Relaxed structures from a DFT study of interstitial H in amorphous In-Ga-Zn oxide (In:Ga:Zn = 2:1:3)

They can include metastable forms and reference structures, such as a clean host or a free molecule. Learned potentials proposed many of the starting structures, and made any amorphous part.

A periodic cell (Ga12HIn24O90Zn36, charge +1), relaxed in r2SCAN:
163
Lattice="12.759 0 0 0 12.759 0 0 0 12.759" pbc="T T T"
O 9.979 3.62 0.034
O 3.209 1.967 0.116
Zn 4.649 3.318 0.076
O 3.124 4.584 0.165
O 7.256 4.646 0.171
Zn 9.289 0.249 0.414
O 5.668 0.491 0.448
Zn 10.506 5.53 0.514
Zn 1.267 11.594 0.607
Ga 12.021 9.229 0.66
Zn 11.563 2.673 0.812
Ga 8.333 3.321 0.811
O 10.832 10.628 0.944
Zn 6.547 11.508 0.97
In 1.186 4.959 1.05
O 0.911 9.785 1.116
O 5.984 7.07 1.24
O 5.349 9.952 1.309
Zn 2.221 8.474 1.367
Zn 1.832 1.881 1.506
O 11.399 7.737 1.474
O 11.96 4.635 1.557
Zn 6.287 5.242 1.782
Zn 9.451 7.95 1.765
O 1.08 0.18 1.921
O 5.334 3.423 1.911
O 9.178 6.041 1.866
O 1.596 6.741 2.155
O 9.077 12.488 2.258
In 5.802 1.363 2.381
O 8.095 2.509 2.465
Zn 5.651 8.424 2.545
O 1.702 3.577 2.641
Zn 4.282 10.82 2.61
Ga 10.075 11.003 2.595
O 11.441 2.014 2.743
O 5.879 11.997 2.886
O 3.689 1.413 3.001
Zn 12.487 7.32 2.965
O 3.446 8.59 2.995
O 9.182 9.441 2.976
Zn 9.646 1.366 3.073
In 3.699 3.579 3.233
Zn 12.614 0.502 3.343
Ga 2.929 6.825 3.424
O 4.266 5.617 3.52
In 11.723 4.045 3.553
Ga 8.838 5.686 3.581
O 7.107 4.997 3.674
O 2.897 11.213 3.762
O 11.281 11.637 3.917
O 0.23 8.921 3.992
Ga 2.9 0.249 4.178
O 12.264 5.947 4.23
O 6.391 8.201 4.32
O 6.301 1.507 4.453
O 9.686 4.277 4.521
Zn 5.923 6.292 4.471
In 7.844 3.013 4.61
In 2.149 9.445 4.701
O 1.309 0.953 4.824
O 9.229 6.99 4.787
In 8.461 8.92 4.89
Ga 11.974 10.097 4.94
In 6.201 12.125 4.923
O 9.382 1.413 5.065
O 2.343 7.091 5.143
O 8.047 11.133 5.212
O 12.336 3.28 5.334
O 3.595 3.379 5.38
O 4.14 0.119 5.649
In 1.548 3.061 5.716
In 9.865 12.128 5.678
O 10.398 9.903 5.864
O 0.592 10.899 5.851
Zn 10.909 2.227 6.048
In 0.463 6.415 5.974
Zn 9.937 5.754 6.09
In 5.114 2.029 6.229
Zn 3.5 5.68 6.155
O 5.299 6.305 6.339
O 5.564 10.413 6.264
O 6.771 3.318 6.384
Zn 0.681 0.028 6.495
Zn 5.736 8.348 6.48
O 11.497 0.367 6.643
O 2.795 9.525 6.667
O 1.842 5.018 6.905
O 7.745 8.621 6.91
O 12.704 8.26 6.987
O 6.546 0.101 7.081
In 3.8 11.266 7.073
Zn 6.655 5.043 7.167
O 11.499 5.796 7.155
In 7.435 10.754 7.301
H 7.254 0.686 7.387
O 0.986 2.158 7.484
O 8.541 5.538 7.554
In 0.97 9.941 7.756
O 9.334 11.64 7.808
O 10.688 2.788 7.926
Zn 10.411 9.918 7.894
O 2.019 12.188 7.984
O 4.402 1.788 8.193
Ga 11.72 7.266 8.222
Zn 8.246 7.379 8.375
Zn 9.387 4.07 8.482
O 5.391 8.105 8.536
Ga 12.378 2.817 8.643
In 11.014 0.107 8.684
O 10.165 8.139 8.745
O 11.952 10.876 8.712
In 2.336 1.448 8.872
O 5.778 4.91 8.93
Zn 1.78 5.048 8.945
O 4.395 11.004 9.125
Zn 5.057 0.171 9.271
Ga 4.918 6.534 9.335
O 7.265 10.269 9.277
Zn 4.678 3.309 9.478
O 0.194 6.897 9.486
O 12.601 1.23 9.632
O 0.165 4.179 9.646
Ga 5.58 9.629 9.588
O 3.109 6.317 9.658
O 1.679 9.593 9.705
O 2.74 3.362 9.816
O 9.585 0.717 10.044
O 6.674 0.312 10.135
O 8.742 3.575 10.19
O 7.945 6.924 10.332
In 8.293 11.799 10.293
O 3.342 0.456 10.419
In 2.35 11.389 10.379
O 9.863 10.323 10.716
Zn 11.842 10.68 10.698
In 7.115 4.787 10.812
Zn 12.267 5.51 10.802
In 9.897 7.977 10.902
In 1.094 8.044 10.962
Ga 9.557 2.225 11.244
O 5.639 3.152 11.166
O 5.399 6.294 11.182
O 5.651 9.231 11.352
O 10.673 6.18 11.497
O 0.481 11.853 11.486
Zn 12.596 0.954 11.591
Zn 6.471 1.422 11.63
Zn 2.139 3.052 11.601
O 12.002 8.898 11.575
In 3.351 6.227 11.778
O 1.075 6.095 11.971
In 6.785 7.649 12.139
O 2.874 8.212 12.283
Zn 3.886 0.283 12.408
O 10.814 1.173 12.37
O 3.102 11.275 12.429
O 8.163 1.787 12.469
Zn 4.198 9.681 12.485
O 8.012 11.637 12.483
O 0.562 2.566 12.619
Zn 9.268 10.225 12.603
O 8.712 8.377 12.7

A periodic cell (Ga12HIn24O90Zn36, charge +1), relaxed in HSE06:
163
Lattice="12.759 0 0 0 12.759 0 0 0 12.759" pbc="T T T"
O 9.995 3.611 0.034
O 3.22 1.97 0.105
Zn 4.636 3.34 0.097
O 3.104 4.594 0.106
O 7.274 4.62 0.171
Zn 9.29 0.238 0.423
O 5.659 0.5 0.473
Zn 10.513 5.518 0.514
Zn 1.258 11.585 0.597
Ga 12.009 9.234 0.675
Zn 11.578 2.669 0.801
Ga 8.361 3.309 0.815
In 1.199 4.974 1.044
O 10.814 10.62 0.96
Zn 6.534 11.515 0.985
O 0.911 9.771 1.091
O 6.005 7.057 1.238
O 5.334 9.957 1.309
Zn 2.222 8.462 1.351
Zn 1.833 1.881 1.481
O 11.396 7.75 1.495
O 11.985 4.636 1.559
Zn 6.348 5.234 1.778
Zn 9.449 7.947 1.763
O 1.066 0.187 1.894
O 5.309 3.436 1.943
O 9.187 6.035 1.875
O 1.607 6.739 2.154
O 9.088 12.495 2.268
In 5.74 1.354 2.395
O 8.133 2.541 2.478
Zn 5.665 8.423 2.526
O 1.732 3.585 2.598
Zn 4.272 10.802 2.633
Ga 10.06 11.001 2.607
O 11.449 2.026 2.736
O 5.853 11.993 2.905
O 3.668 1.402 3.009
Zn 12.49 7.327 2.979
O 3.446 8.592 2.984
O 9.165 9.441 2.979
Zn 9.658 1.372 3.084
Zn 12.63 0.519 3.335
In 3.685 3.568 3.265
Ga 2.907 6.855 3.443
In 11.727 4.05 3.548
Ga 8.845 5.686 3.588
O 7.11 5.013 3.675
O 4.176 5.6 3.71
O 2.884 11.21 3.784
O 11.263 11.636 3.926
O 0.218 8.949 3.984
Ga 2.905 0.243 4.204
O 12.295 5.935 4.23
O 6.403 8.201 4.305
O 6.304 1.5 4.434
O 9.69 4.281 4.522
Zn 5.931 6.301 4.483
In 7.843 3.008 4.594
In 2.12 9.462 4.715
O 1.31 0.937 4.834
O 9.227 6.992 4.789
In 8.462 8.918 4.89
Ga 11.959 10.105 4.942
In 6.215 12.121 4.924
O 9.379 1.415 5.07
O 2.298 7.172 5.145
O 8.052 11.134 5.208
O 12.351 3.256 5.304
O 3.576 3.269 5.376
O 4.158 0.1 5.655
In 1.543 3.052 5.736
In 9.861 12.132 5.676
O 10.389 9.897 5.859
O 0.569 10.889 5.871
In 0.457 6.427 5.978
Zn 10.91 2.233 6.053
Zn 3.504 5.745 6.082
Zn 9.931 5.752 6.096
In 5.129 2.006 6.222
O 6.761 3.315 6.349
O 5.576 10.417 6.275
O 5.317 6.316 6.357
Zn 0.666 0.017 6.499
Zn 5.763 8.349 6.495
O 11.482 0.37 6.652
O 2.775 9.553 6.668
O 1.864 5.029 6.847
O 7.761 8.632 6.911
O 12.707 8.266 6.997
O 6.581 0.114 7.051
O 11.505 5.827 7.146
In 3.807 11.258 7.073
Zn 6.656 5.022 7.172
H 7.304 0.693 7.316
In 7.444 10.759 7.292
O 0.996 2.17 7.506
O 8.543 5.53 7.56
In 0.964 9.938 7.764
O 9.334 11.64 7.779
O 10.698 2.823 7.918
Zn 10.408 9.916 7.886
O 2.033 12.204 7.971
O 4.442 1.775 8.191
Ga 11.723 7.279 8.23
Zn 8.264 7.37 8.377
Zn 9.38 4.063 8.505
O 5.407 8.101 8.552
In 10.986 0.098 8.679
Ga 12.377 2.814 8.656
O 11.94 10.88 8.712
In 2.389 1.445 8.825
O 10.165 8.137 8.762
O 5.808 4.902 8.947
Zn 1.822 5.005 8.898
O 4.398 10.999 9.113
Zn 5.061 0.151 9.286
Ga 4.943 6.524 9.334
O 7.254 10.302 9.263
Zn 4.7 3.299 9.489
O 0.183 6.945 9.505
O 12.532 1.229 9.625
O 0.182 4.204 9.609
O 3.136 6.282 9.623
Ga 5.586 9.633 9.584
O 1.66 9.614 9.713
O 2.755 3.335 9.791
O 9.555 0.696 10.037
O 6.651 0.287 10.19
O 8.733 3.562 10.207
O 7.943 6.908 10.348
In 8.273 11.791 10.323
O 3.324 0.45 10.401
In 2.323 11.404 10.381
O 9.842 10.317 10.719
Zn 11.825 10.673 10.693
In 7.116 4.778 10.828
Zn 12.296 5.528 10.79
In 9.892 7.956 10.912
In 1.07 8.078 10.982
Ga 9.548 2.201 11.242
O 5.641 3.158 11.187
O 5.391 6.295 11.186
O 5.662 9.227 11.346
O 10.69 6.179 11.498
O 0.47 11.852 11.478
Zn 12.581 0.951 11.576
Zn 2.151 3.047 11.587
O 11.985 8.906 11.593
Zn 6.476 1.435 11.656
In 3.329 6.237 11.731
O 1.077 6.127 11.977
In 6.777 7.645 12.132
O 2.875 8.214 12.262
Zn 3.887 0.284 12.393
O 10.8 1.168 12.356
O 3.1 11.279 12.406
O 8.171 1.78 12.483
Zn 4.204 9.688 12.467
O 8.01 11.624 12.503
O 0.563 2.554 12.589
Zn 9.263 10.209 12.603
O 8.703 8.363 12.693

A periodic cell (Ga12HIn24O90Zn36, charge +1), relaxed in r2SCAN:
163
Lattice="12.759 0 0 0 12.759 0 0 0 12.759" pbc="T T T"
Zn 4.64 3.461 0.116
O 7.323 4.743 0.122
O 3.273 2.083 0.164
Zn 9.209 0.3 0.448
O 5.626 0.459 0.454
O 3.414 4.91 0.592
Zn 1.274 11.577 0.568
Zn 11.629 2.688 0.726
Ga 8.404 3.438 0.748
Ga 12.033 9.255 0.668
Zn 10.927 5.986 0.771
O 10.842 10.633 0.967
Zn 6.476 11.467 0.964
In 1.33 4.919 1.074
O 0.948 9.75 1.064
O 6.049 7.072 1.24
O 5.292 9.926 1.279
Zn 2.261 8.444 1.351
Zn 1.853 1.852 1.513
O 12.046 4.58 1.497
O 11.403 7.774 1.54
Zn 6.332 5.241 1.762
Zn 9.355 7.975 1.812
O 1.111 0.14 1.908
O 9.288 6.039 1.867
O 5.409 3.389 1.969
O 1.576 6.749 2.179
O 9.079 12.541 2.287
In 5.63 1.273 2.375
O 8.451 2.756 2.426
Zn 5.676 8.428 2.524
Zn 4.218 10.725 2.629
Ga 10.052 11.036 2.598
O 11.549 2.037 2.666
O 1.716 3.549 2.673
O 5.787 11.931 2.902
O 3.595 1.395 2.99
Zn 9.762 1.405 3.038
Zn 12.547 7.37 3.041
O 3.476 8.569 2.978
O 9.141 9.481 2.962
In 3.727 3.579 3.244
Zn 12.634 0.479 3.322
Ga 2.919 6.836 3.439
In 11.773 4.028 3.537
O 7.143 5.039 3.631
Ga 8.893 5.683 3.577
O 4.194 5.592 3.776
O 2.839 11.169 3.775
O 11.27 11.667 3.908
O 0.224 9.007 3.952
Ga 2.843 0.206 4.181
O 12.277 5.935 4.22
O 6.361 1.488 4.346
O 6.439 8.201 4.271
In 7.887 3.02 4.526
Zn 5.985 6.316 4.482
O 9.74 4.306 4.551
O 1.258 0.919 4.824
O 9.259 7.009 4.774
In 2.128 9.424 4.76
In 8.457 8.927 4.896
Ga 11.958 10.141 4.929
In 6.157 12.087 4.93
O 9.421 1.444 5.004
O 2.288 7.155 5.138
O 8.033 11.129 5.17
O 12.367 3.285 5.336
O 3.627 3.278 5.384
O 4.076 0.126 5.627
In 1.571 3.005 5.715
In 9.816 12.161 5.652
O 10.383 9.88 5.822
O 0.563 10.893 5.89
Zn 10.916 2.241 6.036
Zn 3.554 5.611 6.013
In 0.477 6.351 5.992
Zn 9.957 5.755 6.079
In 5.241 1.964 6.185
O 5.517 10.318 6.222
O 6.787 3.375 6.269
O 5.322 6.338 6.344
Zn 0.639 0.021 6.527
Zn 5.721 8.343 6.518
O 11.458 0.366 6.636
O 2.772 9.535 6.719
O 1.903 4.979 6.858
O 7.746 8.64 6.921
O 6.425 0.037 7.006
O 12.724 8.209 6.999
Zn 6.665 5.056 7.132
In 3.82 11.264 7.078
O 11.51 5.769 7.166
In 7.398 10.807 7.26
O 0.989 2.103 7.505
O 8.543 5.559 7.538
O 9.332 11.585 7.746
In 0.945 9.911 7.773
Zn 10.382 9.866 7.839
O 10.677 2.802 7.897
O 2.034 12.201 7.983
O 4.558 1.822 8.198
Ga 11.726 7.239 8.23
Zn 9.365 4.059 8.416
Zn 8.261 7.394 8.359
O 5.329 8.162 8.558
In 10.903 0.04 8.656
In 2.532 1.438 8.702
Ga 12.357 2.756 8.654
O 11.91 10.819 8.703
Zn 5.625 0.214 8.771
O 10.172 8.105 8.766
Zn 1.845 4.963 8.909
O 5.789 4.952 8.905
O 7.204 10.302 9.233
O 4.369 11.136 9.152
Ga 4.89 6.568 9.312
Zn 4.719 3.359 9.482
O 0.192 4.15 9.596
O 0.126 6.903 9.568
Ga 5.506 9.709 9.59
O 12.343 1.2 9.654
O 3.092 6.3 9.672
O 1.662 9.613 9.725
O 2.794 3.36 9.754
O 9.43 0.62 10.019
O 8.691 3.545 10.121
O 7.987 6.909 10.332
In 2.283 11.469 10.324
O 6.483 0.139 10.385
In 8.195 11.712 10.393
O 2.782 0.699 10.611
O 9.813 10.263 10.738
Zn 11.785 10.598 10.674
In 7.109 4.824 10.763
Zn 12.344 5.442 10.822
In 9.924 7.883 10.923
In 1.121 8.042 10.972
Ga 9.467 2.13 11.125
O 5.412 6.324 11.148
O 5.631 3.217 11.201
O 5.669 9.271 11.347
Zn 2.118 2.586 11.395
O 0.377 11.759 11.502
Zn 12.499 0.84 11.573
O 10.702 6.035 11.611
O 11.963 8.807 11.608
Zn 6.405 1.481 11.679
In 3.379 6.193 11.789
H 10.096 4.57 12.032
O 1.141 6.008 11.989
In 6.784 7.667 12.122
O 2.88 8.201 12.255
Zn 3.858 0.341 12.354
O 10.724 1.22 12.364
Zn 4.167 9.715 12.426
O 3.096 11.319 12.353
O 8.135 1.868 12.474
O 10.022 3.687 12.506
O 0.592 2.424 12.564
Zn 9.287 10.195 12.632
O 8.013 11.604 12.572
O 8.737 8.338 12.705

A periodic cell (Ga12HIn24O90Zn36, charge +1), relaxed in HSE06:
163
Lattice="12.759 0 0 0 12.759 0 0 0 12.759" pbc="T T T"
O 3.274 2.071 0.143
Zn 4.625 3.461 0.129
O 7.325 4.716 0.129
Zn 9.213 0.29 0.446
O 5.619 0.468 0.471
O 3.404 4.923 0.543
Zn 1.261 11.568 0.557
Zn 11.645 2.691 0.722
Ga 12.021 9.25 0.675
Ga 8.418 3.424 0.751
Zn 10.926 5.977 0.782
O 10.825 10.614 0.979
Zn 6.47 11.479 0.973
In 1.346 4.946 1.078
O 0.936 9.741 1.054
O 6.08 7.074 1.226
Zn 2.256 8.44 1.342
O 5.283 9.938 1.28
Zn 1.859 1.853 1.493
O 12.071 4.589 1.507
O 11.404 7.77 1.547
Zn 6.354 5.239 1.758
Zn 9.357 7.978 1.806
O 1.093 0.148 1.88
O 9.292 6.043 1.882
O 5.38 3.386 1.989
O 1.584 6.756 2.187
O 9.097 12.545 2.285
In 5.595 1.269 2.387
O 8.457 2.766 2.434
Zn 5.693 8.428 2.502
O 1.746 3.556 2.631
Ga 10.043 11.031 2.606
O 11.545 2.05 2.663
Zn 4.22 10.719 2.653
O 5.777 11.935 2.923
O 3.581 1.384 2.999
Zn 9.762 1.411 3.047
O 3.475 8.576 2.969
O 9.134 9.479 2.968
Zn 12.549 7.374 3.05
Zn 12.649 0.499 3.314
In 3.718 3.572 3.27
Ga 2.917 6.859 3.45
In 11.77 4.035 3.535
O 7.139 5.043 3.633
Ga 8.887 5.682 3.584
O 4.155 5.591 3.821
O 2.83 11.172 3.789
O 11.253 11.662 3.917
O 0.215 9.014 3.963
Ga 2.851 0.206 4.205
O 12.298 5.927 4.223
O 6.356 1.485 4.339
O 6.448 8.197 4.256
In 7.881 3.014 4.519
O 9.739 4.306 4.546
Zn 5.978 6.319 4.486
O 1.263 0.91 4.833
O 9.246 7.006 4.779
In 2.104 9.447 4.763
In 8.457 8.923 4.897
Ga 11.943 10.146 4.934
In 6.169 12.089 4.937
O 9.416 1.445 5.009
O 2.271 7.192 5.138
O 8.038 11.133 5.17
O 12.382 3.26 5.306
O 3.607 3.209 5.377
O 4.091 0.108 5.636
In 1.568 3.004 5.735
In 9.813 12.167 5.653
O 10.376 9.869 5.821
O 0.543 10.886 5.903
Zn 10.917 2.246 6.039
Zn 3.539 5.693 6.014
In 0.472 6.366 5.992
Zn 9.951 5.752 6.083
In 5.243 1.951 6.179
O 6.772 3.369 6.244
O 5.528 10.323 6.232
O 5.333 6.343 6.353
Zn 0.63 0.015 6.527
Zn 5.746 8.347 6.534
O 11.447 0.368 6.642
O 2.757 9.556 6.709
O 1.906 4.995 6.831
O 7.762 8.649 6.924
O 6.441 0.038 6.996
O 12.737 8.21 7.018
Zn 6.663 5.034 7.139
In 3.826 11.254 7.079
O 11.516 5.797 7.154
In 7.407 10.811 7.252
O 1.003 2.114 7.521
O 8.543 5.546 7.543
O 9.335 11.586 7.724
In 0.943 9.911 7.775
Zn 10.381 9.863 7.835
O 10.693 2.84 7.885
O 2.043 12.207 7.971
O 4.572 1.814 8.189
Ga 11.736 7.244 8.24
Zn 9.36 4.051 8.443
Zn 8.284 7.381 8.358
In 10.891 0.03 8.649
O 5.34 8.157 8.569
In 2.556 1.428 8.683
Ga 12.36 2.758 8.659
O 11.904 10.823 8.699
Zn 5.647 0.21 8.765
O 10.18 8.098 8.785
Zn 1.863 4.941 8.893
O 5.809 4.945 8.92
O 4.373 11.13 9.137
O 7.194 10.339 9.222
Ga 4.913 6.561 9.319
Zn 4.728 3.349 9.489
O 12.303 1.202 9.643
O 0.198 4.159 9.584
O 0.123 6.925 9.586
Ga 5.513 9.713 9.582
O 2.802 3.338 9.733
O 3.119 6.274 9.657
O 1.643 9.626 9.727
O 9.421 0.608 10.009
O 8.691 3.54 10.146
O 7.99 6.894 10.345
In 2.262 11.473 10.323
O 6.489 0.149 10.389
In 8.187 11.714 10.406
O 2.769 0.687 10.586
O 9.799 10.27 10.732
Zn 11.773 10.59 10.667
In 7.105 4.813 10.783
Zn 12.366 5.451 10.826
In 9.923 7.857 10.933
In 1.103 8.064 10.984
Ga 9.463 2.11 11.123
O 5.633 3.215 11.211
O 5.415 6.325 11.153
O 5.674 9.264 11.335
Zn 2.119 2.57 11.38
O 0.366 11.758 11.492
Zn 12.487 0.84 11.558
O 10.711 6.028 11.617
O 11.95 8.809 11.616
Zn 6.413 1.482 11.692
In 3.371 6.212 11.763
H 10.105 4.56 12.047
O 1.143 6.035 11.999
In 6.787 7.668 12.108
O 2.874 8.209 12.24
Zn 3.858 0.331 12.341
O 3.091 11.316 12.331
O 10.715 1.221 12.35
Zn 4.176 9.719 12.415
O 8.144 1.863 12.48
O 0.587 2.413 12.538
O 10.031 3.688 12.527
Zn 9.285 10.188 12.619
O 8.011 11.597 12.575
O 8.737 8.331 12.694

A periodic cell (Ga12HIn24O90Zn36, charge +1), relaxed in r2SCAN:
163
Lattice="12.759 0 0 0 12.759 0 0 0 12.759" pbc="T T T"
Zn 4.623 3.459 0.114
O 7.327 4.744 0.111
O 3.286 2.052 0.171
Zn 9.206 0.317 0.45
O 5.635 0.446 0.439
O 3.408 4.901 0.613
Zn 1.29 11.562 0.558
Zn 11.682 2.72 0.74
Ga 8.426 3.458 0.744
Ga 12.026 9.26 0.655
Zn 10.903 6.012 0.777
O 10.84 10.648 0.944
In 1.285 4.818 1.029
O 0.945 9.742 1.049
Zn 6.483 11.457 0.956
O 6.032 7.066 1.239
Zn 2.227 8.399 1.332
O 5.29 9.925 1.278
O 11.38 7.796 1.545
Zn 1.89 1.896 1.563
O 11.981 4.633 1.565
O 1.021 0.209 1.78
Zn 6.331 5.236 1.753
Zn 9.335 7.99 1.815
O 9.246 6.057 1.859
O 5.407 3.382 1.968
O 1.547 6.704 2.155
O 9.089 12.559 2.285
In 5.612 1.268 2.361
O 8.464 2.777 2.42
Zn 5.642 8.416 2.524
Zn 4.207 10.731 2.611
Ga 10.056 11.046 2.579
O 11.556 2.057 2.68
O 1.717 3.577 2.785
O 5.779 11.932 2.895
O 3.574 1.385 2.975
Zn 9.772 1.426 3.034
Zn 12.542 7.351 3.027
O 3.45 8.548 2.964
O 9.124 9.505 2.95
Zn 12.635 0.483 3.285
In 3.743 3.592 3.263
Ga 2.883 6.807 3.417
In 11.753 4.051 3.565
O 7.122 5.039 3.63
Ga 8.872 5.688 3.572
O 2.807 11.178 3.73
O 4.185 5.602 3.803
O 0.219 9.006 3.928
O 11.276 11.669 3.888
Ga 2.851 0.204 4.191
O 6.344 1.492 4.336
O 12.208 5.973 4.259
O 6.421 8.213 4.268
In 7.871 3.023 4.52
Zn 5.977 6.327 4.484
O 9.714 4.315 4.558
In 2.127 9.415 4.728
O 1.25 0.909 4.796
O 9.228 7.019 4.767
In 8.438 8.939 4.883
Ga 11.957 10.14 4.908
In 6.15 12.094 4.923
O 9.411 1.448 5
O 2.262 7.151 5.121
O 8.023 11.136 5.166
O 3.634 3.241 5.389
O 12.353 3.31 5.364
O 4.074 0.109 5.624
In 9.814 12.162 5.628
In 1.569 3.007 5.67
O 10.377 9.895 5.804
O 0.562 10.889 5.875
Zn 10.909 2.241 6.027
Zn 3.54 5.655 6.015
In 0.463 6.34 6.001
Zn 9.952 5.776 6.065
In 5.239 1.96 6.197
O 5.515 10.321 6.227
O 6.785 3.371 6.274
O 5.32 6.35 6.352
Zn 0.645 0.017 6.506
Zn 5.718 8.348 6.524
O 11.463 0.363 6.604
O 2.769 9.531 6.692
O 1.906 4.981 6.851
O 7.745 8.652 6.919
O 6.418 0.046 6.998
O 12.7 8.202 6.992
Zn 6.653 5.053 7.134
In 3.816 11.256 7.081
O 11.485 5.754 7.18
In 7.393 10.818 7.255
O 0.991 2.102 7.477
O 8.534 5.56 7.532
In 0.939 9.897 7.749
O 9.327 11.604 7.742
Zn 10.37 9.866 7.816
O 10.666 2.756 7.912
O 2.034 12.196 7.978
O 4.542 1.81 8.209
Ga 11.709 7.232 8.231
Zn 8.255 7.393 8.35
Zn 9.374 4.06 8.39
In 10.907 0.057 8.614
Ga 12.367 2.758 8.631
O 5.322 8.166 8.568
In 2.509 1.442 8.711
O 11.902 10.823 8.669
Zn 5.622 0.216 8.771
O 10.161 8.112 8.761
Zn 1.845 4.957 8.906
O 5.772 4.95 8.905
O 7.198 10.323 9.229
O 4.369 11.142 9.162
Ga 4.876 6.569 9.319
Zn 4.703 3.354 9.49
O 12.387 1.187 9.635
O 0.179 4.152 9.579
O 0.116 6.899 9.559
Ga 5.512 9.711 9.597
O 3.081 6.299 9.681
O 1.647 9.605 9.705
O 2.779 3.352 9.766
O 9.525 0.607 10.089
O 8.676 3.544 10.092
O 6.547 0.188 10.349
O 7.978 6.903 10.325
In 2.289 11.458 10.301
In 8.22 11.72 10.382
O 2.716 0.701 10.629
Zn 11.781 10.521 10.614
O 9.805 10.248 10.723
In 7.098 4.823 10.752
Zn 12.361 5.439 10.833
In 9.91 7.864 10.919
In 1.128 8.028 10.96
Ga 9.473 2.172 11.123
O 5.628 3.213 11.204
O 5.402 6.323 11.152
Zn 2.091 2.583 11.426
O 5.684 9.282 11.354
Zn 12.284 0.621 11.475
O 0.367 11.687 11.479
O 10.701 6.025 11.611
O 11.954 8.782 11.6
Zn 6.415 1.486 11.685
In 3.367 6.181 11.808
H 10.114 4.585 12.008
O 1.139 6.045 11.987
In 6.776 7.659 12.125
O 2.889 8.201 12.248
O 3.095 11.306 12.333
Zn 3.85 0.325 12.353
O 10.776 1.263 12.411
Zn 4.167 9.7 12.428
O 8.16 1.875 12.472
O 10.033 3.69 12.468
Zn 9.283 10.189 12.619
O 8.026 11.615 12.564
O 0.724 2.901 12.74
O 8.728 8.336 12.698

A periodic cell (Ga12HIn24O90Zn36, charge +1), relaxed in HSE06:
163
Lattice="12.759 0 0 0 12.759 0 0 0 12.759" pbc="T T T"
O 3.288 2.042 0.149
Zn 4.614 3.458 0.126
O 7.328 4.715 0.12
Zn 9.218 0.305 0.447
O 5.628 0.455 0.456
Zn 1.275 11.554 0.546
O 3.4 4.911 0.557
Zn 11.698 2.723 0.74
Ga 8.438 3.444 0.749
Ga 12.014 9.254 0.661
Zn 10.902 6.002 0.789
In 1.298 4.822 1.018
O 0.933 9.734 1.043
O 10.822 10.628 0.956
Zn 6.479 11.47 0.966
O 6.064 7.07 1.226
Zn 2.218 8.39 1.323
O 5.281 9.937 1.279
Zn 1.906 1.896 1.551
O 12.003 4.641 1.579
O 11.38 7.792 1.551
O 1 0.222 1.745
Zn 6.351 5.236 1.752
Zn 9.336 7.991 1.809
O 9.248 6.06 1.875
O 5.38 3.378 1.988
O 1.555 6.701 2.156
O 9.107 12.562 2.281
In 5.581 1.263 2.374
O 8.468 2.787 2.431
Zn 5.657 8.418 2.504
Zn 4.21 10.729 2.633
Ga 10.046 11.04 2.588
O 11.55 2.068 2.678
O 1.75 3.579 2.742
O 5.772 11.935 2.916
O 3.563 1.369 2.978
Zn 9.769 1.429 3.045
Zn 12.549 7.35 3.031
O 3.445 8.552 2.957
O 9.116 9.501 2.956
Zn 12.653 0.508 3.275
In 3.739 3.585 3.292
Ga 2.878 6.822 3.421
In 11.75 4.057 3.566
O 7.119 5.043 3.634
Ga 8.866 5.686 3.58
O 2.8 11.18 3.743
O 4.153 5.601 3.838
O 0.211 9.009 3.939
O 11.259 11.662 3.896
Ga 2.859 0.203 4.213
O 6.341 1.489 4.33
O 12.226 5.964 4.261
O 6.43 8.209 4.255
In 7.865 3.017 4.515
Zn 5.967 6.329 4.488
O 9.712 4.314 4.556
In 2.107 9.434 4.726
O 1.254 0.9 4.803
O 9.215 7.016 4.773
In 8.437 8.935 4.884
Ga 11.944 10.143 4.911
In 6.163 12.096 4.93
O 9.407 1.446 5.005
O 2.245 7.181 5.118
O 8.028 11.139 5.167
O 12.37 3.285 5.335
O 3.613 3.163 5.379
O 4.089 0.088 5.632
In 9.812 12.165 5.628
In 1.569 3.005 5.696
O 10.371 9.885 5.803
O 0.543 10.881 5.886
Zn 10.909 2.244 6.031
Zn 3.519 5.763 6.026
In 0.454 6.354 6
Zn 9.942 5.771 6.07
In 5.242 1.944 6.194
O 5.526 10.326 6.239
O 6.768 3.366 6.25
O 5.329 6.36 6.362
Zn 0.635 0.01 6.504
Zn 5.746 8.354 6.54
O 11.452 0.365 6.613
O 2.754 9.549 6.679
O 1.908 5 6.827
O 7.763 8.663 6.924
O 6.433 0.049 6.99
O 12.713 8.201 7.01
Zn 6.649 5.033 7.141
In 3.82 11.245 7.081
O 11.489 5.781 7.169
In 7.402 10.824 7.248
O 1.003 2.113 7.495
O 8.531 5.548 7.537
In 0.938 9.897 7.748
O 9.33 11.605 7.721
Zn 10.369 9.863 7.812
O 10.679 2.791 7.901
O 2.044 12.201 7.968
O 4.553 1.801 8.202
Ga 11.717 7.236 8.24
Zn 9.365 4.053 8.418
Zn 8.276 7.38 8.351
In 10.894 0.045 8.61
Ga 12.367 2.76 8.634
O 5.334 8.163 8.58
In 2.531 1.433 8.695
O 11.896 10.825 8.665
Zn 5.641 0.209 8.767
O 10.168 8.104 8.781
Zn 1.863 4.936 8.893
O 5.79 4.945 8.921
O 4.369 11.137 9.148
O 7.186 10.362 9.218
Ga 4.9 6.564 9.327
Zn 4.715 3.343 9.496
O 12.346 1.191 9.624
O 0.185 4.161 9.565
O 0.11 6.919 9.576
Ga 5.518 9.716 9.59
O 2.79 3.333 9.747
O 3.107 6.278 9.665
O 1.629 9.616 9.704
O 9.515 0.599 10.08
O 8.677 3.54 10.119
O 7.981 6.889 10.34
In 2.27 11.461 10.296
O 6.549 0.194 10.356
In 8.211 11.724 10.395
O 2.693 0.693 10.606
Zn 11.767 10.512 10.606
O 9.791 10.257 10.716
In 7.094 4.812 10.774
Zn 12.38 5.444 10.837
In 9.909 7.837 10.929
In 1.11 8.047 10.969
Ga 9.474 2.157 11.127
O 5.633 3.209 11.213
O 5.405 6.324 11.157
O 5.686 9.275 11.343
Zn 2.096 2.582 11.414
Zn 12.281 0.622 11.458
O 0.354 11.686 11.468
O 10.709 6.017 11.618
O 11.942 8.784 11.608
Zn 6.427 1.485 11.698
In 3.358 6.201 11.781
H 10.123 4.575 12.024
O 1.142 6.072 11.99
In 6.778 7.662 12.112
O 2.881 8.21 12.234
Zn 3.851 0.317 12.339
O 3.088 11.305 12.31
O 10.776 1.267 12.396
Zn 4.173 9.705 12.419
O 8.172 1.867 12.48
O 10.039 3.689 12.486
Zn 9.281 10.182 12.605
O 8.025 11.609 12.568
O 0.725 2.926 12.719
O 8.728 8.33 12.686
